Relaxed crystal structures

KCu(OH)2 (P21/c), relaxed in r2SCAN+rVV10:
{"group": "P2_1/c", "cell": {"a": 5.658, "b": 3.944, "c": 7.007, "beta": 85.02}, "sites": [["K", "2d", 0.5, 0.5, 0], ["Cu", "2a", 0, 0, 0], ["O", "4e", 0.2239, -0.0028, 0.1708], ["H", "4e", 0.1354, 0.1105, 0.278]]}

CsCuH2S2 (P21/c), relaxed in r2SCAN+rVV10:
{"group": "P2_1/c", "cell": {"a": 4.749, "b": 7.143, "c": 8.718, "beta": 73.3}, "sites": [["Cs", "2d", 0.5, 0.5, 0], ["Cu", "2a", 0, 0, 0], ["S", "4e", 0.2011, 0.0769, 0.1801], ["H", "4e", 0.028, 0.2246, 0.2448]]}

CsCuCl2 (R-3m), no spin, relaxed in r2SCAN+rVV10:
{"group": "R-3m", "cell": {"a": 6.243, "c": 10.936}, "sites": [["Cs", "3a", 0, 0, 0], ["Cu", "3b", 0, 0, 0.5], ["Cl", "6c", 0, 0, 0.3085]]}

CsCu(OH)2 (P21/c), relaxed in r2SCAN+rVV10:
{"group": "P2_1/c", "cell": {"a": 4.65, "b": 5.225, "c": 7.837, "beta": 80.15}, "sites": [["Cs", "2d", 0.5, 0.5, 0], ["Cu", "2a", 0, 0, 0], ["O", "4e", 0.12, 0.0383, 0.2055], ["H", "4e", 0.0454, 0.2077, 0.2437]]}

Cs2CuAuS2 (C2/m), relaxed in r2SCAN+rVV10:
{"group": "C2/m", "cell": {"a": 8.537, "b": 6.971, "c": 6.296, "beta": 88.87}, "sites": [["Cs", "4i", 0.6259, 0, 0.2468], ["Au", "2a", 0, 0, 0], ["Cu", "2c", 0, 0, 0.5], ["S", "4i", 0.1849, 0, 0.2663]]}

Cs2CuHS2 (P21/m), relaxed in r2SCAN+rVV10:
{"group": "P2_1/m", "cell": {"a": 5.131, "b": 5.109, "c": 14.218, "beta": 89.12}, "sites": [["Cu", "2a", 0, 0, 0], ["S", "2e", -0.0024, 0.25, 0.1215], ["Cs", "2e", 0.4943, 0.75, 0.147], ["Cs", "2e", 0.1934, 0.25, 0.3748], ["S", "2e", 0.697, 0.75, 0.3825], ["H", "2e", 0.8641, 0.75, 0.3087]]}

Cs2CuHS2 (P21/m), relaxed in r2SCAN:
{"group": "P2_1/m", "cell": {"a": 5.243, "b": 5.149, "c": 14.587, "beta": 92.24}, "sites": [["Cu", "2a", 0, 0, 0], ["S", "2e", 0.0167, 0.25, 0.1181], ["Cs", "2e", 0.5155, 0.75, 0.1435], ["Cs", "2e", 0.1859, 0.25, 0.3757], ["S", "2e", 0.686, 0.75, 0.3831], ["H", "2e", 0.8543, 0.75, 0.316]]}

Rb2CuHS2 (P21/m), relaxed in r2SCAN+rVV10:
{"group": "P2_1/m", "cell": {"a": 4.8, "b": 4.962, "c": 13.82, "beta": 90.73}, "sites": [["Cu", "2a", 0, 0, 0], ["S", "2e", 0.0056, 0.25, 0.1271], ["Rb", "2e", 0.5035, 0.75, 0.1502], ["Rb", "2e", 0.1796, 0.25, 0.3781], ["S", "2e", 0.6798, 0.75, 0.3841], ["H", "2e", 0.8708, 0.75, 0.3136]]}

Cs2CuHS2 (C2/m), relaxed in r2SCAN+rVV10:
{"group": "C2/m", "cell": {"a": 28.572, "b": 5.358, "c": 4.938, "beta": 81.23}, "sites": [["Cu", "2a", 0, 0, 0], ["Cu", "2c", 0, 0, 0.5], ["S", "4i", 0.0623, 0, 0.1955], ["Cs", "4i", 0.0727, 0.5, 0.6897], ["Cs", "4i", 0.187, 0, 0.8732], ["S", "4i", 0.1907, 0.5, 0.3673], ["H", "4i", 0.1551, 0.5, 0.2174]]}

Cs2CuHSe2 (C2/m), relaxed in r2SCAN+rVV10:
{"group": "C2/m", "cell": {"a": 29.237, "b": 5.551, "c": 5.004, "beta": 82.93}, "sites": [["Cu", "2a", 0, 0, 0], ["Cu", "2c", 0, 0, 0.5], ["Se", "4i", 0.0653, 0, 0.2038], ["Cs", "4i", 0.0718, 0.5, 0.6992], ["Cs", "4i", 0.187, 0, 0.8938], ["Se", "4i", 0.1916, 0.5, 0.3886], ["H", "4i", 0.1532, 0.5, 0.2239]]}

Cs2CuHS2 (C2/m), relaxed in r2SCAN+rVV10:
{"group": "C2/m", "cell": {"a": 25.774, "b": 4.724, "c": 5.749, "beta": 73.33}, "sites": [["Cu", "4e", 0.25, 0.25, 0], ["S", "4i", 0.1774, 0.5, 0.0895], ["Cs", "4i", 0.1694, 0, 0.5991], ["Cs", "4i", 0.0574, 0, 0.2014], ["S", "4i", 0.0559, 0.5, 0.715], ["H", "4i", 0.0964, 0.5, 0.5044]]}

Cs2CuHS2 (P21/m), relaxed in r2SCAN+rVV10:
{"group": "P2_1/m", "cell": {"a": 5.527, "b": 4.824, "c": 13.298, "beta": 97.75}, "sites": [["Cu", "2a", 0, 0, 0], ["S", "2e", 0.0511, 0.25, 0.1348], ["Cs", "2e", 0.5552, 0.75, 0.1549], ["Cs", "2e", 0.1644, 0.75, 0.3718], ["S", "2e", 0.6684, 0.25, 0.3681], ["H", "2e", 0.787, 0.25, 0.2855]]}
